Relaxed structures from a DFT study of these cases:
- an O vacancy with added NH near the interface of amorphous SiO2 on amorphous InGaZnO4
- an O vacancy near the interface of amorphous SiO2 on amorphous InGaZnO4

They can include metastable forms and reference structures, such as a clean host or a free molecule. Learned potentials proposed many of the starting structures, and made any amorphous part.

A periodic cell (Ga20HIn20NO149Si35Zn20), relaxed in r2SCAN:
246
Lattice="11 0 0 0 11 0 0 0 26.3236" pbc="T T T"
O 6.883 4.554 0.01
Si 9.321 10.086 0.111
O 4.754 10.304 0.056
O 7.629 9.978 0.173
O 9.767 0.56 0.439
O 6.72 1.9 0.401
O 1.548 7.486 0.518
Zn 8.841 2.156 0.614
O 4.638 3.766 0.559
Zn 0.456 5.789 0.587
Ga 6.283 0.165 0.725
O 2.159 2.517 0.716
O 2.102 10.444 0.802
In 5.409 5.809 0.939
O 9.553 6.035 0.997
O 6.653 7.477 1.162
O 10.001 9.044 1.182
In 8.644 7.574 1.923
Ga 0.918 8.725 1.907
Zn 2.998 3.89 1.97
In 1.893 1.016 2.189
O 9.04 3.25 2.182
O 1.064 4.744 2.196
O 6.063 10.788 2.486
O 4.304 5.415 2.68
Zn 4.623 9.381 2.7
O 2.71 8.463 2.83
Ga 10.684 3.628 2.865
O 10.954 7.484 3.093
O 0.734 10.255 3.129
O 6.002 2.861 3.151
O 0.44 2.026 3.315
O 3.515 10.934 3.309
O 3.135 2.542 3.422
Zn 7.862 2.509 3.486
Zn 3.662 7.001 3.749
O 8.171 8.562 3.688
Ga 5.561 4.525 3.787
O 7.023 5.646 3.913
Zn 0.802 5.916 3.91
Zn 7.409 10.301 3.866
In 5.038 1.215 3.984
Ga 2.248 9.857 4.147
O 8.561 0.838 4.229
O 5.14 8.223 4.25
O 10.357 4.544 4.5
In 10.645 0.618 4.653
In 9.97 8.193 4.806
O 2.419 6.147 4.941
Zn 6.836 7.418 4.879
Ga 2.561 2.224 5.158
O 6.157 10.896 5.268
O 1.76 0.568 5.366
O 4.769 4.601 5.447
In 8.4 4.963 5.394
O 7.301 3.164 5.553
O 2.652 9.013 5.699
O 10.623 9.848 5.775
O 4.271 1.911 5.882
O 8.596 6.982 5.867
Zn 5.033 9.318 5.954
O 0.2 7.011 6.118
O 10.117 1.866 6.309
O 1.859 3.571 6.251
Zn 10.868 3.663 6.325
Ga 3.156 4.984 6.289
In 7.933 1.252 6.351
Ga 1.906 7.532 6.519
Ga 5.646 3.514 6.713
O 6.216 7.946 6.938
In 1.977 10.491 7.23
O 9.461 4.787 7.29
O 8.196 10.493 7.419
O 3.022 6.391 7.452
Ga 10.017 6.631 7.522
O 4.25 10.146 7.548
Ga 4.507 0.97 7.617
O 6.141 1.834 7.58
O 6.606 4.919 7.631
Zn 10.055 9.823 7.646
O 3.986 3.888 7.88
Ga 7.527 8.839 7.867
O 2.741 1.265 8.12
O 1.589 8.63 8.186
Zn 10.351 1.66 8.345
O 9.22 8.127 8.302
O 8.487 2.24 8.441
Ga 2.379 3.007 8.444
Zn 5.707 6.629 8.381
O 0.319 0.002 8.476
Ga 7.958 4.042 8.605
O 0.553 3.249 8.745
O 0.378 6.165 8.796
Ga 6.806 1.492 9.39
In 2.3 6.966 9.407
O 4.346 7.644 9.503
O 5.027 0.727 9.639
O 6.845 9.125 9.571
Ga 10.796 4.676 9.665
In 4.756 9.629 9.691
Zn 4.798 4.073 9.766
O 6.59 3.32 9.886
O 8.966 4.912 9.917
Zn 0.976 9.672 9.995
O 3.111 3.01 10.237
O 6.349 6.227 10.366
O 3.535 5.537 10.574
O 7.71 0.69 10.779
O 2.884 10.151 10.768
In 8.385 9.643 10.863
O 10.354 10.315 10.884
In 3.281 1.147 11.075
O 1.423 8.005 11.106
Ga 7.986 5.902 11.19
O 0.555 4.965 11.338
Ga 4.814 6.745 11.297
O 9.78 2.486 11.461
Zn 2.395 4.264 11.531
O 9.035 7.327 11.645
Ga 10.626 0.88 11.847
H 6.459 4.524 11.813
In 7.727 2.558 11.857
O 1.321 1.6 12.003
O 4.776 8.483 12.074
O 5.64 2.21 12.181
N 7.282 4.601 12.42
In 0.166 6.9 12.366
Zn 10.616 3.809 12.618
In 2.722 8.932 12.737
O 7.578 9.472 12.782
O 4.576 5.725 13.101
O 3.601 1.005 13.189
O 9.949 0.037 13.432
O 2.174 6.852 13.417
Si 5.139 1.467 13.53
O 2.462 4.158 13.465
Zn 8.53 7.915 13.522
O 10.136 5.487 13.621
Ga 5.772 9.172 13.552
O 10.415 8.364 13.734
O 5.967 0.079 13.786
Zn 7.942 0.148 13.771
O 1.382 10.128 13.788
Si 3.123 5.616 13.901
In 1.91 2.023 14.023
O 8.226 2.058 14.025
In 5.991 4.301 14.095
O 10.866 2.697 14.181
Si 10.848 9.864 14.17
O 6.727 7.768 14.433
O 4.093 9.168 14.547
O 5.186 2.546 14.715
Si 9.463 2.533 14.989
Si 9.754 5.436 15.2
O 9.044 4.017 15.523
O 3.448 5.623 15.491
O 8.7 6.65 15.516
O 6.365 5.387 15.715
Si 7.06 6.803 15.714
O 10.367 10.016 15.73
O 2.133 2.044 16
O 0.08 5.607 16.097
Si 4.042 9.673 16.104
O 9.718 1.541 16.236
O 5.366 10.566 16.333
O 2.737 10.525 16.506
O 7.895 10.749 16.489
Si 9.501 10.998 16.673
Si 3.629 5.111 17.022
O 4.424 3.722 17.052
O 6.667 7.541 17.092
O 4.176 8.446 17.138
Si 2.474 1.006 17.155
Si 6.511 0.165 17.271
O 6.316 1.768 17.404
O 2.13 4.951 17.643
Si 0.606 5.49 17.614
Si 5.256 7.522 17.905
O 3.79 1.413 18.033
Si 4.972 2.516 17.953
O 4.506 6.098 17.971
O 1.263 0.935 18.223
O 0.573 6.989 18.245
O 9.921 10.756 18.204
O 10.614 4.536 18.477
O 6.469 10.532 18.762
Si 10.918 0.714 19.058
O 10.071 2.073 19.294
O 5.364 3.094 19.422
O 5.707 8.078 19.369
O 2.597 8.101 19.596
Si 1.144 7.384 19.693
Si 10.353 3.583 19.759
Si 5.855 9.608 19.931
O 3.131 4.035 20.424
O 4.326 9.97 20.354
O 0.28 0.044 20.473
O 0.152 8.408 20.459
O 1.318 6.033 20.553
O 0.668 3.514 20.685
Si 4.71 3.855 20.67
O 9.127 4.133 20.691
O 5.286 5.359 20.875
Si 3.32 8.816 20.868
Si 1.779 4.589 21.085
Si 0.595 9.718 21.322
O 6.716 9.773 21.279
O 2.161 9.559 21.714
O 4.036 7.647 21.75
O 4.952 3.006 22.025
Si 5.018 6.406 22.079
Si 8.822 3.971 22.274
O 6.475 6.975 22.436
O 7.535 3.035 22.512
O 1.931 4.737 22.68
O 10.813 9.806 22.71
Si 6.744 10.367 22.804
O 6.069 0.836 22.887
O 8.894 8.037 22.861
Si 6.106 2.436 22.996
O 10.153 3.422 23.006
O 8.531 5.408 23.026
O 8.325 10.605 23.123
Si 7.847 6.881 23.238
O 4.384 5.56 23.339
Si 9.429 9.473 23.424
Si 2.928 5.061 23.895
O 6.074 9.369 23.859
O 5.785 2.909 24.515
Si 10.566 3.432 24.579
O 2.37 6.342 24.731
O 0.737 2.345 24.813
O 2.97 3.69 24.773
O 7.573 6.918 24.846
O 9.711 9.424 25.005
O 2.995 0.923 25.117
O 2.837 9.083 25.076
O 10.904 4.923 25.175
O 9.132 3.162 25.331
Si 2.247 2.368 25.423
In 8.707 5.262 25.645
Si 2.754 7.575 25.714
In 6.186 8.456 25.657
Si 3.154 10.477 25.892
Si 5.947 3.222 26.094
O 4.308 7.285 26.2

A periodic cell (Ga20HIn20NO149Si35Zn20), relaxed in r2SCAN:
246
Lattice="11 0 0 0 11 0 0 0 26.3236" pbc="T T T"
O 4.748 10.295 0.044
Si 9.31 10.079 0.106
O 7.618 9.981 0.168
O 9.768 0.549 0.432
O 6.716 1.901 0.415
O 1.536 7.491 0.517
Zn 8.834 2.135 0.621
O 4.632 3.769 0.586
Zn 0.466 5.787 0.568
Ga 6.267 0.165 0.72
O 2.154 2.518 0.718
O 2.102 10.445 0.809
In 5.398 5.809 0.949
O 9.566 6.028 0.997
O 6.661 7.46 1.143
O 9.988 9.037 1.177
In 8.643 7.553 1.926
Ga 0.886 8.726 1.91
Zn 2.988 3.89 1.978
O 9.02 3.281 2.144
In 1.885 1.022 2.181
O 1.066 4.761 2.188
O 6.021 10.797 2.476
O 4.268 5.434 2.681
Zn 4.579 9.403 2.679
Ga 10.661 3.658 2.833
O 2.659 8.474 2.832
O 5.952 2.876 3.129
O 10.913 7.504 3.107
O 0.691 10.261 3.142
O 0.421 2.05 3.276
O 3.488 10.936 3.337
O 3.121 2.514 3.403
Zn 7.821 2.583 3.453
Zn 3.627 7.015 3.743
O 8.125 8.559 3.659
Ga 5.533 4.538 3.784
Zn 7.417 10.323 3.801
O 6.98 5.683 3.882
Zn 0.785 5.935 3.89
In 5.011 1.236 4.007
O 8.52 0.893 4.143
O 5.085 8.26 4.232
Ga 2.214 9.867 4.15
O 10.293 4.618 4.429
In 10.597 0.639 4.59
Zn 6.798 7.456 4.838
In 9.921 8.212 4.815
O 2.372 6.206 4.96
Ga 2.483 2.201 5.126
O 6.198 10.919 5.246
O 1.669 0.548 5.394
O 4.727 4.591 5.426
In 8.348 4.997 5.38
O 7.281 3.195 5.499
O 2.564 9.053 5.717
O 10.138 9.976 5.765
O 4.151 1.825 5.902
O 8.558 7 5.879
Zn 5.029 9.393 5.914
O 1.748 3.628 6.019
O 10.11 1.907 6.223
Zn 10.821 3.713 6.215
O 0.176 7.122 6.165
In 7.932 1.261 6.262
Ga 3.077 4.939 6.251
Ga 1.919 7.54 6.528
Ga 5.572 3.531 6.747
O 6.157 7.98 6.861
O 9.459 4.81 7.249
In 2.009 10.534 7.282
O 3.126 6.421 7.418
O 6.122 1.852 7.484
Ga 9.975 6.67 7.53
O 4.211 10.145 7.529
O 6.547 4.94 7.599
Ga 4.512 0.967 7.68
Zn 9.882 9.982 7.686
O 7.89 10.652 7.744
O 3.878 3.926 7.756
Ga 7.424 8.8 7.914
Zn 5.283 6.514 7.973
O 1.65 8.634 8.229
Zn 10.464 1.776 8.264
O 8.561 2.232 8.293
O 9.176 8.214 8.271
O 0.294 0.033 8.41
O 2.782 1.286 8.367
Ga 7.928 4.016 8.532
Ga 2.525 3.084 8.661
O 0.679 3.308 8.789
O 0.336 6.186 8.803
Ga 7.026 1.189 9.127
In 2.264 6.952 9.436
O 4.434 7.501 9.471
O 5.155 0.612 9.585
Ga 10.742 4.678 9.666
O 6.816 8.863 9.654
In 4.781 9.532 9.713
O 6.74 3.085 9.764
O 8.896 4.94 9.829
Zn 0.98 9.602 9.95
O 3.322 3.11 10.411
O 7.769 0.503 10.688
Zn 5.191 3.815 10.681
O 2.91 10.086 10.722
In 8.435 9.429 10.828
O 10.371 10.191 10.823
O 6.129 5.62 10.89
O 3.213 5.748 10.865
In 3.243 1.094 10.957
O 1.378 8.011 11.14
O 9.879 2.369 11.205
Ga 4.735 6.727 11.282
O 0.381 4.91 11.386
Ga 7.946 5.618 11.361
In 7.809 2.454 11.504
Zn 2.22 4.263 11.591
Ga 10.666 0.807 11.701
O 8.899 7.193 11.683
O 1.357 1.519 11.903
O 4.775 8.48 12.02
O 5.701 2.41 12.118
In 0.142 6.869 12.373
Zn 10.127 3.862 12.604
N 8.121 4.236 12.612
In 2.696 8.884 12.734
O 7.596 9.45 12.742
O 3.628 1.176 13.087
O 9.981 0.075 13.341
O 4.48 5.91 13.293
Si 5.166 1.571 13.426
O 5.978 0.152 13.518
O 2.439 4.184 13.522
O 2.08 6.889 13.516
Zn 8.515 7.902 13.531
Ga 5.786 9.238 13.462
Zn 7.972 0.161 13.605
O 10.377 8.406 13.659
O 10.328 5.559 13.78
O 1.391 10.136 13.765
In 1.875 2.056 13.928
Si 2.99 5.642 14.024
H 5.216 5.829 13.97
O 10.844 2.71 14.099
Si 10.844 9.89 14.105
O 8.248 1.927 14.332
In 6.953 3.745 14.292
O 6.749 7.95 14.535
O 4.133 9.246 14.477
O 5.373 2.518 14.694
Si 9.594 2.468 15.08
O 6.232 5.454 15.156
Si 9.796 5.439 15.269
O 8.64 6.566 15.532
O 9.06 3.979 15.553
O 3.279 5.676 15.613
Si 7.006 6.769 15.621
O 10.352 10.026 15.664
O 2.161 2.027 15.913
Si 4.128 9.719 16.044
O 0.05 5.572 16.245
O 5.462 10.622 16.244
O 9.944 1.538 16.345
O 2.815 10.534 16.491
O 7.977 10.818 16.594
Si 9.589 10.988 16.706
O 4.292 8.469 17.048
Si 2.515 1.026 17.094
O 4.48 3.794 17.057
Si 3.544 5.098 17.098
O 6.617 7.202 17.115
Si 6.548 0.222 17.262
O 6.359 1.832 17.393
Si 0.584 5.43 17.742
O 2.082 4.817 17.762
Si 4.999 2.556 17.94
Si 5.227 7.478 17.906
O 3.829 1.452 17.967
O 4.346 6.139 18.056
O 1.33 0.972 18.194
O 10.064 10.67 18.209
O 0.586 6.943 18.329
O 10.559 4.495 18.573
O 6.407 10.584 18.748
Si 0.02 0.674 19.059
O 10.115 1.992 19.337
O 5.723 8.102 19.324
O 5.367 3.092 19.429
O 2.6 8.096 19.641
Si 10.341 3.503 19.828
Si 1.159 7.362 19.765
Si 5.839 9.626 19.911
O 3.127 3.994 20.45
O 4.316 9.961 20.371
O 0.432 0.012 20.463
O 0.168 8.383 20.534
O 1.342 6.008 20.616
O 0.661 3.483 20.745
Si 4.706 3.831 20.688
O 9.087 4.027 20.729
O 5.283 5.334 20.892
Si 3.337 8.798 20.912
Si 1.784 4.551 21.127
O 6.713 9.775 21.255
Si 0.638 9.703 21.366
O 4.077 7.631 21.766
O 2.189 9.505 21.801
O 4.948 2.977 22.037
Si 5.043 6.381 22.099
Si 8.807 3.926 22.317
O 6.508 6.941 22.431
O 7.517 3.009 22.591
O 1.947 4.7 22.717
O 10.805 9.853 22.717
Si 6.731 10.341 22.792
O 6.045 0.803 22.903
O 8.92 8.025 22.85
Si 6.08 2.402 23.03
O 10.149 3.382 23.027
O 8.554 5.387 23.032
O 8.309 10.587 23.116
Si 7.878 6.865 23.238
O 4.403 5.547 23.363
Si 9.427 9.47 23.419
O 6.069 9.325 23.836
Si 2.945 5.051 23.92
O 5.731 2.864 24.543
Si 10.57 3.417 24.595
O 2.376 6.338 24.74
O 0.745 2.334 24.817
O 2.984 3.686 24.802
O 7.602 6.915 24.844
O 9.698 9.415 25.001
O 2.995 0.919 25.119
O 2.823 9.082 25.076
O 10.909 4.912 25.174
O 9.136 3.154 25.348
Si 2.251 2.362 25.43
In 6.193 8.444 25.649
In 8.704 5.246 25.661
Si 2.748 7.578 25.722
Si 3.148 10.473 25.892
Si 5.93 3.215 26.109
O 4.3 7.293 26.213
O 6.861 4.554 26.309

A periodic cell (Ga20HIn20NO149Si35Zn20), relaxed in r2SCAN:
246
Lattice="11 0 0 0 11 0 0 0 26.3236" pbc="T T T"
Si 9.325 10.082 0.115
O 4.763 10.295 0.061
O 7.633 9.97 0.183
O 9.772 0.555 0.443
O 6.73 1.892 0.408
O 1.557 7.479 0.521
Zn 8.846 2.151 0.621
O 4.651 3.753 0.572
Zn 0.46 5.785 0.593
Ga 6.289 0.158 0.736
O 2.173 2.51 0.732
O 2.111 10.436 0.813
In 5.415 5.798 0.935
O 9.555 6.027 0.999
O 6.656 7.469 1.159
O 10.008 9.04 1.183
In 8.646 7.571 1.917
Ga 0.927 8.722 1.909
Zn 3.004 3.885 1.984
In 1.903 1.009 2.201
O 9.043 3.24 2.193
O 1.068 4.737 2.2
O 6.066 10.783 2.498
O 4.31 5.408 2.68
Zn 4.629 9.378 2.71
O 2.719 8.46 2.835
Ga 10.691 3.619 2.868
O 10.962 7.479 3.091
O 0.743 10.25 3.14
O 6.007 2.846 3.163
O 0.447 2.018 3.322
O 3.52 10.933 3.326
O 3.143 2.542 3.445
Zn 7.865 2.492 3.493
Zn 3.671 6.994 3.749
O 8.17 8.552 3.685
Ga 5.563 4.514 3.789
O 7.024 5.633 3.913
Zn 0.805 5.912 3.913
Zn 7.411 10.292 3.878
In 5.043 1.209 4.01
O 8.564 0.828 4.244
Ga 2.255 9.849 4.155
O 5.145 8.218 4.26
O 10.366 4.534 4.503
In 10.65 0.614 4.662
In 9.969 8.185 4.8
O 2.426 6.141 4.937
Zn 6.839 7.407 4.881
Ga 2.57 2.22 5.178
O 6.163 10.888 5.285
O 1.764 0.568 5.391
In 8.404 4.945 5.385
O 4.773 4.589 5.45
O 7.298 3.149 5.57
O 2.667 9.014 5.707
O 10.604 9.842 5.773
O 4.274 1.902 5.917
O 8.6 6.965 5.86
Zn 5.033 9.314 5.972
O 0.203 7.001 6.104
O 10.122 1.864 6.314
O 1.874 3.569 6.276
Zn 10.879 3.659 6.329
Ga 3.167 4.989 6.29
In 7.936 1.242 6.369
Ga 1.906 7.532 6.513
Ga 5.643 3.506 6.73
O 6.216 7.939 6.943
O 9.462 4.771 7.279
In 2.001 10.494 7.25
O 3.04 6.403 7.444
Ga 10.012 6.622 7.507
O 8.186 10.492 7.459
O 6.147 1.833 7.618
O 6.604 4.911 7.641
Zn 10.054 9.821 7.647
O 4.252 10.149 7.573
Ga 4.518 0.97 7.663
O 4.01 3.91 7.901
Ga 7.525 8.825 7.883
O 2.754 1.272 8.192
O 1.573 8.623 8.171
Zn 10.371 1.664 8.347
O 9.223 8.118 8.289
Zn 5.655 6.61 8.356
O 0.328 0 8.466
O 8.5 2.225 8.454
Ga 2.4 3.039 8.451
Ga 7.969 4.032 8.592
O 0.565 3.252 8.755
O 0.375 6.152 8.773
Ga 6.829 1.48 9.422
In 2.282 6.969 9.397
O 4.343 7.642 9.494
O 6.844 9.092 9.592
O 5.041 0.718 9.685
Ga 10.777 4.677 9.661
In 4.763 9.619 9.732
Zn 4.847 4.11 9.827
O 6.634 3.313 9.924
O 8.946 4.941 9.892
Zn 0.941 9.654 9.981
O 3.137 3.039 10.247
O 6.257 6.106 10.389
O 3.476 5.563 10.568
O 2.847 10.127 10.738
O 10.323 10.325 10.848
O 7.69 0.706 10.857
In 8.371 9.63 10.885
In 3.166 1.132 10.981
O 1.389 8.005 11.093
Ga 7.91 5.879 11.177
O 0.539 4.979 11.325
Ga 4.764 6.742 11.303
O 9.783 2.52 11.422
Zn 2.382 4.275 11.53
O 8.972 7.326 11.633
Ga 10.579 0.893 11.812
In 7.737 2.673 11.829
O 1.279 1.607 11.97
O 4.755 8.498 12.05
O 5.683 2.443 12.302
In 0.123 6.908 12.341
Zn 10.681 3.786 12.614
N 7.579 4.688 12.619
In 2.692 8.934 12.728
O 7.56 9.479 12.801
O 3.598 1.055 13.068
O 4.516 5.737 13.074
H 8.348 4.822 13.267
O 9.925 0.049 13.395
O 2.14 6.874 13.416
Si 5.104 1.518 13.521
O 2.418 4.169 13.463
Zn 8.499 7.911 13.529
Ga 5.754 9.193 13.534
O 5.934 0.123 13.694
Zn 7.91 0.206 13.69
O 10.217 5.477 13.654
O 10.393 8.384 13.698
O 1.363 10.16 13.763
In 5.887 4.249 13.905
Si 3.072 5.629 13.905
In 1.912 1.991 14.001
O 8.229 2.085 14.028
Si 10.825 9.883 14.14
O 10.872 2.668 14.168
O 6.672 7.763 14.41
O 4.077 9.199 14.52
O 5.064 2.542 14.749
Si 9.474 2.531 14.99
Si 9.781 5.45 15.219
O 8.662 6.628 15.441
O 9.099 4.02 15.539
O 3.401 5.633 15.491
O 6.33 5.316 15.56
Si 7.007 6.733 15.64
O 10.357 10.025 15.702
O 2.116 2.021 15.979
O 0.071 5.673 16.141
Si 4.051 9.681 16.086
O 9.724 1.541 16.239
O 5.378 10.578 16.292
O 2.741 10.516 16.505
O 7.896 10.751 16.495
Si 9.5 10.997 16.664
Si 3.601 5.11 17.018
Si 2.475 1.001 17.145
O 4.402 3.731 17.061
O 6.656 7.429 17.055
O 4.205 8.449 17.108
Si 6.509 0.176 17.254
O 6.315 1.778 17.388
O 2.11 4.942 17.657
Si 0.596 5.501 17.65
Si 4.969 2.521 17.939
Si 5.261 7.501 17.881
O 3.794 1.41 18.015
O 4.469 6.103 17.969
O 1.272 0.935 18.223
O 9.938 10.744 18.19
O 0.566 6.991 18.293
O 10.6 4.535 18.494
O 6.454 10.54 18.745
Si 10.926 0.702 19.053
O 10.076 2.059 19.296
O 5.727 8.076 19.334
O 5.365 3.087 19.414
O 2.6 8.098 19.617
Si 1.152 7.377 19.734
Si 10.35 3.569 19.768
Si 5.86 9.602 19.911
O 4.335 9.961 20.348
O 3.132 4.01 20.43
O 0.289 0.03 20.468
O 0.162 8.395 20.508
O 1.337 6.021 20.583
O 0.667 3.504 20.692
Si 4.713 3.845 20.666
O 9.126 4.113 20.705
O 5.277 5.355 20.87
Si 3.331 8.817 20.88
Si 1.785 4.567 21.098
Si 0.609 9.721 21.341
O 6.723 9.761 21.261
O 2.178 9.568 21.729
O 4.055 7.65 21.759
O 4.967 3.002 22.022
Si 5.026 6.397 22.08
Si 8.831 3.958 22.289
O 6.491 6.954 22.43
O 7.545 3.023 22.537
O 1.941 4.704 22.694
O 10.824 9.822 22.727
Si 6.748 10.353 22.788
O 6.072 0.822 22.875
O 8.909 8.031 22.86
Si 6.111 2.421 22.998
O 10.165 3.411 23.017
O 8.546 5.399 23.039
O 8.328 10.596 23.112
Si 7.861 6.875 23.238
O 4.392 5.553 23.34
Si 9.435 9.471 23.424
O 6.082 9.354 23.848
Si 2.938 5.052 23.901
O 5.78 2.88 24.521
Si 10.579 3.427 24.59
O 2.375 6.34 24.726
O 0.751 2.342 24.828
O 2.983 3.69 24.794
O 7.583 6.918 24.846
O 9.706 9.42 25.007
O 3.006 0.919 25.131
O 2.843 9.08 25.082
O 10.915 4.92 25.181
O 9.146 3.158 25.342
Si 2.26 2.365 25.437
In 8.715 5.258 25.642
Si 2.76 7.569 25.714
In 6.191 8.452 25.652
Si 3.162 10.471 25.901
Si 5.953 3.209 26.095
O 4.314 7.276 26.197
O 6.886 4.546 26.318

A periodic cell (Ga20HIn20NO149Si35Zn20, charge +1, net moment 1 μB), relaxed in r2SCAN:
246
Lattice="11 0 0 0 11 0 0 0 26.3236" pbc="T T T"
Si 9.315 10.094 0.105
O 4.719 10.286 0.114
O 7.621 9.981 0.173
O 6.714 1.904 0.413
O 9.762 0.56 0.467
O 1.548 7.478 0.514
Zn 8.829 2.154 0.619
O 4.631 3.766 0.58
Zn 0.459 5.789 0.569
Ga 6.273 0.167 0.714
O 2.145 2.513 0.722
O 2.053 10.421 0.802
In 5.411 5.81 0.931
O 9.557 6.02 1.007
O 6.661 7.473 1.162
O 10.003 9.043 1.164
In 8.654 7.575 1.914
Ga 0.911 8.752 1.873
Zn 3.004 3.894 1.955
In 1.868 1.02 2.177
O 9.053 3.249 2.187
O 1.076 4.758 2.196
O 6.052 10.826 2.483
Zn 4.594 9.42 2.625
O 4.3 5.437 2.679
O 2.684 8.483 2.815
Ga 10.693 3.649 2.86
O 10.951 7.507 3.085
O 0.712 10.278 3.138
O 6.01 2.891 3.164
O 3.492 10.96 3.291
O 0.474 2.066 3.354
O 3.156 2.564 3.422
Zn 7.86 2.519 3.476
Zn 3.66 7.031 3.717
O 8.175 8.581 3.679
Ga 5.556 4.554 3.782
Zn 7.396 10.32 3.836
O 7.017 5.679 3.906
Zn 0.817 5.944 3.878
In 5.013 1.25 3.967
Ga 2.24 9.868 4.129
O 8.558 0.851 4.224
O 5.123 8.276 4.188
O 10.356 4.58 4.49
In 10.642 0.63 4.641
Zn 6.827 7.463 4.817
In 9.98 8.212 4.797
O 2.42 6.188 4.946
Ga 2.53 2.245 5.135
O 6.152 10.946 5.247
O 1.753 0.585 5.384
O 4.77 4.63 5.449
In 8.401 4.993 5.364
O 7.3 3.196 5.577
O 2.657 9.051 5.691
O 10.574 9.877 5.787
O 4.237 1.939 5.898
O 8.613 7.005 5.876
Zn 5.012 9.389 5.886
O 0.227 7.048 6.13
O 1.842 3.602 6.223
In 7.924 1.252 6.324
O 10.12 1.882 6.296
Zn 10.856 3.683 6.289
Ga 3.14 4.98 6.259
Ga 1.949 7.551 6.497
Ga 5.628 3.519 6.71
O 6.178 7.975 6.816
In 1.966 10.515 7.234
O 9.445 4.806 7.284
O 3.183 6.446 7.409
Ga 10.015 6.657 7.501
O 4.24 10.166 7.536
O 8.104 10.503 7.47
Ga 4.483 0.989 7.614
O 6.123 1.832 7.56
Zn 9.983 9.874 7.641
O 6.53 4.946 7.655
Ga 7.485 8.782 7.836
O 3.978 3.945 7.905
Zn 5.307 6.601 7.96
O 2.739 1.282 8.214
O 1.64 8.623 8.184
Zn 10.377 1.692 8.316
O 9.205 8.143 8.302
O 8.495 2.252 8.399
Ga 2.423 3.052 8.508
Ga 7.953 4.069 8.549
O 0.301 10.997 8.469
O 0.585 3.257 8.77
O 0.401 6.155 8.764
Ga 6.835 1.43 9.302
In 2.297 6.971 9.409
O 4.408 7.605 9.453
O 6.819 9.029 9.55
O 5.044 0.715 9.659
Ga 10.783 4.685 9.652
In 4.758 9.62 9.668
O 6.632 3.26 9.865
Zn 4.907 4.194 9.886
O 8.946 4.884 9.911
Zn 0.97 9.642 9.966
O 3.189 3.071 10.289
O 6.253 5.893 10.65
O 7.717 0.657 10.725
O 3.458 5.625 10.663
O 2.866 10.123 10.728
In 8.394 9.588 10.765
O 10.357 10.253 10.883
In 3.206 1.131 10.97
O 1.408 7.991 11.108
Ga 4.808 6.808 11.242
O 0.511 4.952 11.344
Ga 7.974 5.803 11.274
O 9.823 2.425 11.434
In 7.773 2.627 11.613
Zn 2.362 4.282 11.553
O 9.01 7.282 11.629
Ga 10.643 0.82 11.824
O 1.323 1.559 11.986
O 4.752 8.518 12.018
In 0.125 6.89 12.353
O 5.872 2.473 12.453
Zn 10.534 3.794 12.61
N 7.797 4.527 12.68
In 2.687 8.904 12.73
O 7.564 9.462 12.671
O 3.666 1.168 13.065
O 4.482 5.929 13.237
O 9.945 0.048 13.433
O 2.45 4.179 13.483
O 2.068 6.86 13.466
Zn 8.509 7.952 13.472
Ga 5.76 9.209 13.481
O 5.969 0.08 13.639
Zn 7.941 0.157 13.6
Si 5.179 1.505 13.562
O 10.172 5.457 13.663
O 10.383 8.365 13.722
O 1.366 10.129 13.77
H 5.215 5.862 13.914
In 1.935 2.028 13.986
Si 3.001 5.638 13.998
O 8.237 2.003 14.184
O 10.883 2.701 14.191
Si 10.835 9.858 14.171
In 6.758 3.67 14.413
O 6.75 7.906 14.457
O 4.094 9.203 14.494
O 5.261 2.361 14.913
Si 9.55 2.462 15.059
Si 9.729 5.402 15.215
O 6.161 5.452 15.193
O 8.985 3.959 15.527
O 8.609 6.545 15.5
O 3.296 5.649 15.579
Si 6.979 6.762 15.596
O 10.366 9.993 15.729
O 2.158 2.037 15.958
O 0.019 5.544 16.149
Si 4.076 9.684 16.066
O 9.831 1.511 16.314
O 5.413 10.569 16.286
O 2.768 10.525 16.479
O 7.928 10.77 16.552
Si 9.535 10.96 16.719
Si 2.489 1.005 17.124
O 4.447 3.755 17.069
Si 3.536 5.075 17.08
O 6.586 7.265 17.064
O 4.213 8.434 17.069
Si 6.519 0.177 17.277
O 6.337 1.786 17.422
O 2.051 4.825 17.699
Si 0.549 5.428 17.669
Si 5.202 7.466 17.897
O 3.8 1.414 18.004
Si 4.973 2.519 17.958
O 4.36 6.101 18.031
O 1.273 0.945 18.184
O 9.982 10.688 18.234
O 0.554 6.938 18.262
O 10.531 4.494 18.512
O 6.425 10.538 18.76
Si 10.964 0.683 19.067
O 10.078 2.015 19.32
O 5.711 8.068 19.317
O 5.348 3.075 19.435
O 2.575 8.069 19.598
Si 1.12 7.358 19.708
Si 10.324 3.528 19.796
Si 5.826 9.589 19.917
O 4.294 9.93 20.337
O 3.122 4.042 20.431
O 0.383 0.028 20.469
O 0.134 8.397 20.461
O 1.284 6.013 20.578
O 0.657 3.491 20.697
Si 4.697 3.836 20.686
O 9.09 4.066 20.716
O 5.307 5.326 20.888
Si 3.307 8.771 20.873
Si 1.763 4.571 21.1
Si 0.607 9.693 21.332
O 6.677 9.744 21.272
O 4.047 7.606 21.733
O 2.158 9.483 21.754
O 4.921 2.981 22.037
Si 5.029 6.374 22.088
Si 8.797 3.936 22.302
O 6.478 6.957 22.45
O 7.504 3.015 22.556
O 1.922 4.71 22.694
O 10.791 9.823 22.695
Si 6.712 10.344 22.795
O 6.035 0.811 22.886
O 8.899 8.023 22.863
Si 6.071 2.409 23.011
O 10.137 3.39 23.018
O 8.53 5.387 23.039
O 8.293 10.585 23.105
Si 7.856 6.865 23.243
O 4.384 5.534 23.345
Si 9.414 9.472 23.412
Si 2.927 5.04 23.9
O 6.044 9.357 23.865
O 5.738 2.871 24.532
Si 10.56 3.415 24.587
O 2.372 6.325 24.734
O 0.729 2.326 24.821
O 2.965 3.674 24.786
O 7.588 6.915 24.853
O 9.7 9.447 24.994
O 2.986 0.907 25.139
O 2.83 9.072 25.077
O 10.903 4.908 25.175
O 9.126 3.156 25.343
Si 2.237 2.354 25.427
In 8.707 5.253 25.651
Si 2.754 7.562 25.71
In 6.196 8.441 25.652
Si 3.13 10.458 25.905
Si 5.93 3.216 26.098
O 4.309 7.282 26.201
O 6.867 4.55 26.314
